Relaxed structures: Cu2CrSe4

In Cu2CrSe4, every Cu atom was replaced by Mn, Ni or Zn. Each began in the structure of Cu2CrSe4, and the atoms and the lattice relaxed within its symmetry.

Ni2CrSe4 (P-42m), relaxed in r2SCAN+rVV10 (VASP):
{"group": "P-42m", "cell": {"a": 5.297, "c": 5.272}, "sites": [["Cr", "1a", 0, 0, 0], ["Ni", "2e", 0, 0.5, 0], ["Se", "4n", 0.2421, 0.2421, 0.2532]]}

Zn2CrSe4 (P-42m), spin-polarized, relaxed in r2SCAN+rVV10 (VASP):
{"group": "P-42m", "cell": {"a": 5.771, "c": 5.446}, "sites": [["Cr", "1a", 0, 0, 0], ["Se", "4n", 0.2317, 0.2317, 0.2509], ["Zn", "2e", 0, 0.5, 0]]}

Mn2CrSe4 (P-42m), held on the lattice of Cu2CrSe4, spin-polarized, relaxed in rev-vdW-DF2 (VASP) (doubtful):
{"group": "P-42m", "cell": {"a": 5.391, "c": 5.384}, "sites": [["Cr", "1a", 0, 0, 0], ["Mn", "2e", 0, 0.5, 0], ["Se", "4n", 0.2475, 0.2475, 0.2574]]}

Mn2CrSe4 (P-42m), held on the lattice of Cu2CrSe4, spin-polarized, relaxed in r2SCAN+rVV10 (VASP) (doubtful):
{"group": "P-42m", "cell": {"a": 5.377, "c": 5.405}, "sites": [["Cr", "1a", 0, 0, 0], ["Mn", "2e", 0, 0.5, 0], ["Se", "4n", 0.2374, 0.2374, 0.2809]]}
